Relaxed structures: P63/mmc Ru(10-10) on Fm-3m TiC(100)

5 cells of Ru(10-10) on 6 of TiC(100), with [2-423] along [01-3]; the film is strained by +1.4% and −3.8% in the plane and +0.9% along its normal. The learned potential PET-MAD placed the film on the substrate, for up to three pairs of terminations. DFT then relaxed up to 6 Å on each side of the interface, with the rest of the substrate held and the rest of the film rigid, and the same atoms of each slab alone.

The interface (C36Ru50Ti36), relaxed in r2SCAN+rVV10:
122
Lattice="3.0589 6.1178 0 -6.1178 6.1178 0 0 0 35.84" pbc="T T F"
C -0.001 0 6.517
C -3.06 3.059 6.517
C -0.001 3.059 6.517
C -3.06 6.118 6.517
C -0.001 6.118 6.517
C -3.06 9.177 6.517
Ti -1.531 1.53 6.618
Ti -4.59 4.589 6.618
Ti -1.531 4.589 6.618
Ti 1.528 4.589 6.618
Ti -4.59 7.648 6.618
Ti -1.531 7.648 6.618
Ti -0.001 0.002 8.707
Ti -3.06 3.061 8.707
Ti -0.001 3.061 8.707
C -1.531 4.588 8.691
C 1.528 4.588 8.691
Ti -3.06 6.12 8.707
Ti -0.001 6.12 8.707
C -4.59 7.647 8.691
C -1.531 7.647 8.691
C 1.528 7.647 8.691
Ti -3.06 9.178 8.707
C -1.531 10.706 8.691
C 0 3.058 10.844
C -3.059 6.117 10.844
C 0 6.117 10.844
C 3.058 6.117 10.844
C -3.059 9.176 10.844
C 0 9.176 10.844
Ti -1.53 1.532 10.852
Ti -4.589 4.591 10.852
Ti -1.53 4.591 10.852
Ti 1.528 4.591 10.852
Ti -4.589 7.649 10.852
Ti -1.53 7.649 10.852
C -1.53 1.53 13.024
Ti -3.052 3.066 13.004
Ti -0.014 3.062 12.994
C -4.589 4.589 13.007
C -1.537 4.588 13.02
C 1.535 4.591 13.02
Ti -3.065 6.102 12.983
Ti 0.013 6.116 12.994
Ti 3.051 6.113 13.004
C -4.596 7.647 13.021
C -1.523 7.649 13.021
Ti -3.054 9.194 12.983
Ti -1.521 7.642 15.05
Ti -4.598 7.654 15.05
Ti -1.553 4.611 15.135
Ti 1.552 4.567 15.135
C -0.001 0.016 15.228
Ti -1.53 1.53 15.172
C 0.003 3.054 15.166
Ti -4.589 4.589 15.166
C -0.004 6.124 15.166
C -3.075 6.151 15.162
C -3.044 9.145 15.162
C 0 9.162 15.228
Ti -0.014 3.175 17.212
Ti 0.013 6.003 17.212
Ti -3.168 6.138 17.229
Ti -2.95 9.158 17.229
C -4.589 4.589 17.303
Ti -3.004 3.107 17.37
C 1.562 4.531 17.368
C -1.563 4.647 17.368
Ti 3.003 6.071 17.37
C -1.53 1.53 17.562
C -1.505 7.544 18.049
C -4.613 7.752 18.049
Ru -0.311 2.009 19.312
Ru -4.588 4.589 19.3
Ru -1.992 5.747 19.279
Ru 0.312 7.168 19.312
Ru -4.125 9.549 19.279
Ru -4.257 7.041 20.029
Ru -1.86 8.254 20.029
Ru -2.407 3.403 20.184
Ru 0 4.589 20.214
Ru 2.408 5.775 20.184
Ru -3.347 5.232 21.65
Ru -1.529 1.53 21.723
Ru 0.915 2.714 21.699
Ru -0.914 6.464 21.699
Ru -2.77 10.063 21.65
Ru -5.514 6.392 22.413
Ru -3.058 7.648 22.404
Ru -0.603 8.903 22.413
Ru -1.201 3.997 22.456
Ru 1.202 5.18 22.456
Ru -0.303 2.134 24.016
Ru -4.588 4.589 24.013
Ru -2.146 5.821 24.026
Ru 0.304 7.043 24.016
Ru -3.972 9.475 24.026
Ru -2.447 3.365 24.809
Ru 0 4.589 24.809
Ru 2.447 5.812 24.809
Ru -4.282 7.036 24.809
Ru -1.835 8.26 24.809
Ru -1.528 1.53 26.392
Ru 0.919 2.753 26.392
Ru -3.364 5.2 26.392
Ru -0.917 6.424 26.392
Ru -2.752 10.095 26.392
Ru -1.222 3.976 27.17
Ru 1.225 5.199 27.17
Ru -5.505 6.423 27.17
Ru -3.058 7.646 27.17
Ru -0.611 8.87 27.17
Ru -0.302 2.14 28.71
Ru -4.585 4.588 28.71
Ru -2.138 5.811 28.71
Ru 0.309 7.035 28.71
Ru -3.973 9.482 28.71
Ru -2.444 3.364 29.406
Ru 0.003 4.588 29.406
Ru 2.45 5.811 29.406
Ru -4.279 7.035 29.406
Ru -1.832 8.258 29.406

The strained slab of P63/mmc Ru(10-10) alone (Ru50), relaxed in r2SCAN+rVV10:
50
Lattice="3.0589 6.1178 0 -6.1178 6.1178 0 0 0 23.04" pbc="T T F"
Ru -0.302 2.141 6.472
Ru -4.584 4.588 6.472
Ru -2.137 5.812 6.472
Ru 0.31 7.035 6.472
Ru -3.973 9.482 6.472
Ru -2.443 3.365 7.223
Ru 0.004 4.588 7.223
Ru 2.451 5.812 7.223
Ru -4.278 7.035 7.223
Ru -1.831 8.259 7.223
Ru -1.525 1.529 8.764
Ru 0.922 2.753 8.764
Ru -3.361 5.2 8.764
Ru -0.913 6.424 8.764
Ru -2.749 10.094 8.764
Ru -1.219 3.976 9.538
Ru 1.228 5.2 9.538
Ru -5.502 6.423 9.538
Ru -3.055 7.647 9.538
Ru -0.608 8.871 9.538
Ru -0.302 2.141 11.121
Ru -4.584 4.588 11.121
Ru -2.137 5.812 11.121
Ru 0.31 7.035 11.121
Ru -3.972 9.482 11.121
Ru -2.443 3.365 11.906
Ru 0.004 4.588 11.906
Ru 2.451 5.812 11.906
Ru -4.279 7.035 11.906
Ru -1.832 8.259 11.906
Ru -1.525 1.529 13.49
Ru 0.922 2.753 13.49
Ru -3.36 5.2 13.49
Ru -0.913 6.423 13.49
Ru -2.748 10.094 13.49
Ru -1.219 3.975 14.267
Ru 1.228 5.198 14.267
Ru -5.501 6.422 14.267
Ru -3.054 7.645 14.267
Ru -0.607 8.869 14.267
Ru -0.299 2.14 15.808
Ru -4.581 4.587 15.808
Ru -2.134 5.81 15.808
Ru 0.313 7.034 15.808
Ru -3.97 9.481 15.808
Ru -2.44 3.363 16.503
Ru 0.007 4.587 16.503
Ru 2.454 5.81 16.503
Ru -4.276 7.034 16.503
Ru -1.829 8.258 16.503
